Relaxed structures: Fm-3m SrO(100) on Pnma CuSbS2(001)

5 cells of SrO(100) on 3 of CuSbS2(001), with [011] along [010]; the film is strained by +3.5% and −0.4% in the plane and −0.6% along its normal. The learned potential PET-MAD placed the film on the substrate, for up to three pairs of terminations. DFT then relaxed up to 6 Å on each side of the interface, with the rest of the substrate held and the rest of the film rigid, and the same atoms of each slab alone.

The interface (24 Cu, 35 O, 48 S, 24 Sb and 35 Sr atoms), relaxed in r2SCAN+rVV10:
166
Lattice="3.7688 0 0 0 18.1273 0 0 0 60.48" pbc="T T F"
S 0.941 2.344 7.913
S 0.941 8.387 7.913
S 0.941 14.429 7.913
Cu 0.945 4.447 8.578
Cu 0.945 10.49 8.578
Cu 0.945 16.532 8.578
S 2.829 5.472 9.004
S 2.829 11.514 9.004
S 2.829 17.557 9.004
Sb 2.827 1.808 9.555
Sb 2.827 7.851 9.555
Sb 2.827 13.893 9.555
Sb 0.94 4.441 11.537
Sb 0.94 10.484 11.537
Sb 0.94 16.526 11.537
S 0.942 0.787 11.998
S 0.942 6.83 11.998
S 0.942 12.872 11.998
Cu 2.827 1.506 13.063
S 2.827 3.78 13.15
Cu 2.827 7.549 13.063
S 2.827 9.822 13.15
Cu 2.827 13.591 13.063
S 2.827 15.864 13.15
S 2.827 0.758 15.216
S 2.827 6.801 15.216
S 2.827 12.843 15.216
Cu 2.827 4.527 15.302
Cu 2.827 10.57 15.302
Cu 2.827 16.612 15.302
S 0.942 3.773 16.386
S 0.942 9.816 16.386
S 0.942 15.858 16.386
Sb 0.942 1.37 16.87
Sb 0.942 7.412 16.87
Sb 0.942 13.455 16.87
Sb 2.827 4.672 18.703
Sb 2.827 10.715 18.703
Sb 2.827 16.757 18.703
S 2.827 2.269 19.187
S 2.827 8.311 19.187
S 2.827 14.354 19.187
Cu 0.942 1.515 20.271
Cu 0.942 7.557 20.271
Cu 0.942 13.6 20.271
S 0.942 5.284 20.357
S 0.942 11.327 20.357
S 0.942 17.369 20.357
S 0.942 2.263 22.424
S 0.942 8.305 22.424
S 0.942 14.348 22.424
Cu 0.942 4.536 22.51
Cu 0.942 10.579 22.51
Cu 0.942 16.621 22.51
S 2.827 5.29 23.593
S 2.827 11.333 23.593
S 2.827 17.375 23.593
Sb 2.827 1.651 24.078
Sb 2.827 7.694 24.078
Sb 2.827 13.736 24.078
Sb 0.942 4.391 25.911
Sb 0.942 10.434 25.911
Sb 0.942 16.476 25.911
S 0.942 0.752 26.395
S 0.942 6.795 26.395
S 0.942 12.837 26.395
Cu 2.827 1.506 27.478
Cu 2.827 7.549 27.478
Cu 2.827 13.591 27.478
S 2.827 3.78 27.565
S 2.827 9.822 27.565
S 2.827 15.864 27.565
S 2.827 0.758 29.631
S 2.827 6.801 29.631
S 2.827 12.843 29.631
Cu 2.827 4.527 29.718
Cu 2.827 10.57 29.718
Cu 2.827 16.612 29.718
S 0.943 9.804 30.746
S 0.942 3.794 30.761
S 0.943 15.866 30.771
Sb 0.943 13.494 31.25
Sb 0.941 1.453 31.286
Sb 0.941 7.419 31.318
Sb 2.836 10.724 33
Sb 2.833 16.907 33.072
Sb 2.83 4.772 33.244
S 2.841 8.434 33.792
Cu 0.95 13.534 33.949
S 2.834 14.632 34.023
S 2.843 2.46 34.091
S 0.948 11.412 34.621
S 0.948 17.574 34.618
S 0.944 5.656 34.7
Cu 0.962 1.64 35.238
Cu 0.958 8.178 35.195
O 0.966 8.529 37.121
O 0.967 1.446 37.217
Sr 2.852 10.481 37.2
Sr 2.853 3.255 37.291
Sr 2.851 6.671 37.322
Sr 2.853 14.057 37.289
Sr 2.851 17.561 37.26
O 0.971 12.231 37.445
O 0.969 15.844 37.472
O 0.972 4.97 37.564
O 2.853 10.356 39.746
Sr 0.968 1.348 39.799
O 2.853 3.133 39.832
O 2.853 6.826 39.814
Sr 0.968 8.601 39.794
Sr 0.968 12.23 39.842
O 2.853 14.028 39.844
O 2.853 17.699 39.778
Sr 0.968 4.958 39.91
Sr 0.968 15.836 39.862
O 0.969 1.345 42.388
Sr 2.853 3.158 42.388
O 0.969 4.97 42.388
Sr 2.853 6.783 42.388
O 0.969 8.596 42.388
Sr 2.853 10.408 42.388
O 0.969 12.221 42.388
Sr 2.853 14.034 42.388
O 0.969 15.847 42.388
Sr 2.853 17.659 42.388
Sr 0.969 1.345 44.947
O 2.853 3.158 44.947
Sr 0.969 4.97 44.947
O 2.853 6.783 44.947
Sr 0.969 8.596 44.947
O 2.853 10.408 44.947
Sr 0.969 12.221 44.947
O 2.853 14.034 44.947
Sr 0.969 15.847 44.947
O 2.853 17.659 44.947
O 0.969 1.345 47.505
Sr 2.853 3.158 47.505
O 0.969 4.97 47.505
Sr 2.853 6.783 47.505
O 0.969 8.596 47.505
Sr 2.853 10.408 47.505
O 0.969 12.221 47.505
Sr 2.853 14.034 47.505
O 0.969 15.847 47.505
Sr 2.853 17.659 47.505
Sr 0.969 1.347 50.065
O 2.85 3.159 50.068
Sr 0.969 4.973 50.065
O 2.85 6.784 50.068
Sr 0.969 8.598 50.065
O 2.85 10.41 50.068
Sr 0.969 12.224 50.065
O 2.85 14.035 50.068
Sr 0.969 15.849 50.065
O 2.85 17.66 50.068
O 0.967 1.339 52.526
O 0.967 4.965 52.526
O 0.967 8.59 52.526
O 0.967 12.216 52.526
O 0.967 15.841 52.526
Sr 2.852 3.158 52.589
Sr 2.852 6.783 52.589
Sr 2.852 10.409 52.589
Sr 2.852 14.034 52.589
Sr 2.852 17.66 52.589

The strained slab of Fm-3m SrO(100) alone (35 O and 35 Sr atoms), relaxed in r2SCAN+rVV10:
70
Lattice="3.7688 0 0 0 18.1273 0 0 0 28.8" pbc="T T F"
O 0.975 1.345 6.824
Sr 2.86 3.16 6.77
O 0.975 4.971 6.824
Sr 2.86 6.786 6.77
O 0.975 8.596 6.824
Sr 2.86 10.411 6.77
O 0.975 12.221 6.824
Sr 2.86 14.037 6.77
O 0.975 15.847 6.824
Sr 2.86 17.662 6.77
Sr 0.975 1.347 9.291
O 2.86 3.16 9.266
Sr 0.975 4.973 9.291
O 2.86 6.786 9.266
Sr 0.975 8.598 9.291
O 2.86 10.412 9.266
Sr 0.975 12.224 9.291
O 2.86 14.037 9.266
Sr 0.975 15.849 9.291
O 2.86 17.662 9.266
O 0.976 1.347 11.841
Sr 2.86 3.16 11.841
O 0.976 4.973 11.841
Sr 2.86 6.786 11.841
O 0.976 8.598 11.841
Sr 2.86 10.411 11.841
O 0.976 12.224 11.841
Sr 2.86 14.037 11.841
O 0.976 15.849 11.841
Sr 2.86 17.662 11.841
Sr 0.976 1.347 14.4
O 2.86 3.16 14.4
Sr 0.976 4.973 14.4
O 2.86 6.786 14.4
Sr 0.976 8.598 14.4
O 2.86 10.411 14.4
Sr 0.976 12.224 14.4
O 2.86 14.037 14.4
Sr 0.976 15.849 14.4
O 2.86 17.662 14.4
O 0.976 1.347 16.959
Sr 2.86 3.16 16.959
O 0.976 4.973 16.959
Sr 2.86 6.786 16.959
O 0.976 8.598 16.959
Sr 2.86 10.411 16.959
O 0.976 12.224 16.959
Sr 2.86 14.037 16.959
O 0.976 15.849 16.959
Sr 2.86 17.662 16.959
Sr 0.977 1.35 19.519
O 2.857 3.161 19.521
Sr 0.977 4.976 19.519
O 2.857 6.787 19.521
Sr 0.977 8.601 19.519
O 2.857 10.412 19.521
Sr 0.977 12.226 19.519
O 2.857 14.038 19.521
Sr 0.977 15.852 19.519
O 2.857 17.663 19.521
O 0.974 1.342 21.98
Sr 2.859 3.16 22.043
O 0.974 4.967 21.98
Sr 2.859 6.786 22.043
O 0.974 8.593 21.98
Sr 2.859 10.411 22.043
O 0.974 12.218 21.98
Sr 2.859 14.037 22.043
O 0.974 15.844 21.98
Sr 2.859 17.662 22.043

The interface (24 Cu, 35 O, 48 S, 24 Sb and 35 Sr atoms), relaxed in r2SCAN+rVV10:
166
Lattice="3.7688 0 0 0 18.1273 0 0 0 60.48" pbc="T T F"
Sb 0.948 4.495 7.65
Sb 0.948 10.537 7.65
Sb 0.948 16.58 7.65
S 0.947 0.781 8.03
S 0.947 6.824 8.03
S 0.947 12.866 8.03
Cu 2.834 1.495 9.097
Cu 2.834 7.538 9.097
Cu 2.834 13.58 9.097
S 2.831 3.757 9.227
S 2.831 9.799 9.227
S 2.831 15.841 9.227
S 2.822 0.765 11.263
S 2.822 6.808 11.263
S 2.822 12.85 11.263
Cu 2.826 4.528 11.362
Cu 2.826 10.571 11.362
Cu 2.826 16.613 11.362
S 0.942 3.773 12.421
S 0.942 9.816 12.421
S 0.942 15.858 12.421
Sb 0.942 1.37 12.905
Sb 0.942 7.412 12.905
Sb 0.942 13.455 12.905
Sb 2.827 4.672 14.738
Sb 2.827 10.715 14.738
Sb 2.827 16.757 14.738
S 2.827 2.269 15.222
S 2.827 8.311 15.222
S 2.827 14.354 15.222
Cu 0.942 1.515 16.306
Cu 0.942 7.557 16.306
Cu 0.942 13.6 16.306
S 0.942 5.284 16.392
S 0.942 11.327 16.392
S 0.942 17.369 16.392
S 0.942 2.263 18.459
Cu 0.942 4.536 18.545
S 0.942 8.305 18.459
Cu 0.942 10.579 18.545
S 0.942 14.348 18.459
Cu 0.942 16.621 18.545
S 2.827 5.29 19.628
S 2.827 11.333 19.628
S 2.827 17.375 19.628
Sb 2.827 1.651 20.113
Sb 2.827 7.694 20.113
Sb 2.827 13.736 20.113
Sb 0.942 4.391 21.946
Sb 0.942 10.434 21.946
Sb 0.942 16.476 21.946
S 0.942 0.752 22.43
S 0.942 6.795 22.43
S 0.942 12.837 22.43
Cu 2.827 1.506 23.513
Cu 2.827 7.549 23.513
Cu 2.827 13.591 23.513
S 2.827 3.78 23.599
S 2.827 9.822 23.599
S 2.827 15.864 23.599
S 2.827 0.758 25.666
S 2.827 6.801 25.666
S 2.827 12.843 25.666
Cu 2.827 4.527 25.752
Cu 2.827 10.57 25.752
Cu 2.827 16.612 25.752
S 0.942 3.773 26.836
S 0.942 9.816 26.836
S 0.942 15.858 26.836
Sb 0.942 1.37 27.32
Sb 0.942 7.412 27.32
Sb 0.942 13.455 27.32
Sb 2.827 4.672 29.153
Sb 2.827 10.715 29.153
Sb 2.827 16.757 29.153
S 2.827 2.269 29.637
S 2.827 8.311 29.637
S 2.827 14.354 29.637
Cu 0.942 1.486 30.712
Cu 0.942 7.534 30.684
Cu 0.942 13.621 30.749
S 0.943 5.271 30.807
S 0.942 11.342 30.804
S 0.942 17.342 30.836
S 0.938 2.316 32.825
S 0.937 8.362 32.783
S 0.934 14.42 32.876
Cu 0.943 4.574 32.986
Cu 0.94 10.612 32.964
Cu 0.939 16.698 33.074
S 2.827 5.264 34.06
S 2.824 11.261 34.067
S 2.824 17.426 34.168
Sb 2.82 7.629 34.325
Sb 2.818 1.682 34.428
Sb 2.814 13.611 34.42
Sr 2.859 3.69 37.437
Sr 2.859 10.855 37.395
O 0.974 1.794 37.457
O 0.975 12.717 37.524
Sr 2.861 18.048 37.485
Sr 2.861 7.228 37.639
O 0.973 9.047 37.589
Sr 2.861 14.554 37.621
O 0.974 5.447 37.656
O 0.975 16.299 37.679
O 2.859 0.011 40.029
Sr 0.975 1.813 39.996
O 2.859 3.607 40.005
O 2.859 10.884 40.008
Sr 0.975 12.667 40.033
Sr 0.975 5.411 40.08
O 2.859 7.254 40.079
Sr 0.975 9.089 40.052
O 2.86 14.489 40.075
Sr 0.975 16.331 40.096
O 0.975 1.811 42.604
Sr 2.859 3.624 42.604
O 0.975 5.436 42.604
Sr 2.859 7.249 42.604
O 0.975 9.062 42.604
Sr 2.859 10.875 42.604
O 0.975 12.687 42.604
Sr 2.859 14.5 42.604
O 0.975 16.313 42.604
Sr 2.859 18.125 42.604
Sr 0.975 1.811 45.163
O 2.859 3.624 45.163
Sr 0.975 5.436 45.163
O 2.859 7.249 45.163
Sr 0.975 9.062 45.163
O 2.859 10.875 45.163
Sr 0.975 12.687 45.163
O 2.859 14.5 45.163
Sr 0.975 16.313 45.163
O 2.859 18.125 45.163
O 0.975 1.811 47.722
Sr 2.859 3.624 47.722
O 0.975 5.436 47.722
Sr 2.859 7.249 47.722
O 0.975 9.062 47.722
Sr 2.859 10.875 47.722
O 0.975 12.687 47.722
Sr 2.859 14.5 47.722
O 0.975 16.313 47.722
Sr 2.859 18.125 47.722
O 2.856 -0.001 50.284
Sr 0.976 1.813 50.281
O 2.856 3.625 50.284
Sr 0.976 5.439 50.281
O 2.856 7.25 50.284
Sr 0.976 9.064 50.281
O 2.856 10.876 50.284
Sr 0.976 12.69 50.281
O 2.856 14.501 50.284
Sr 0.976 16.315 50.281
O 0.973 1.805 52.742
O 0.973 5.431 52.742
O 0.973 9.056 52.742
O 0.973 12.682 52.742
O 0.973 16.307 52.742
Sr 2.858 -0.002 52.805
Sr 2.858 3.624 52.805
Sr 2.858 7.249 52.805
Sr 2.858 10.875 52.805
Sr 2.858 14.5 52.805
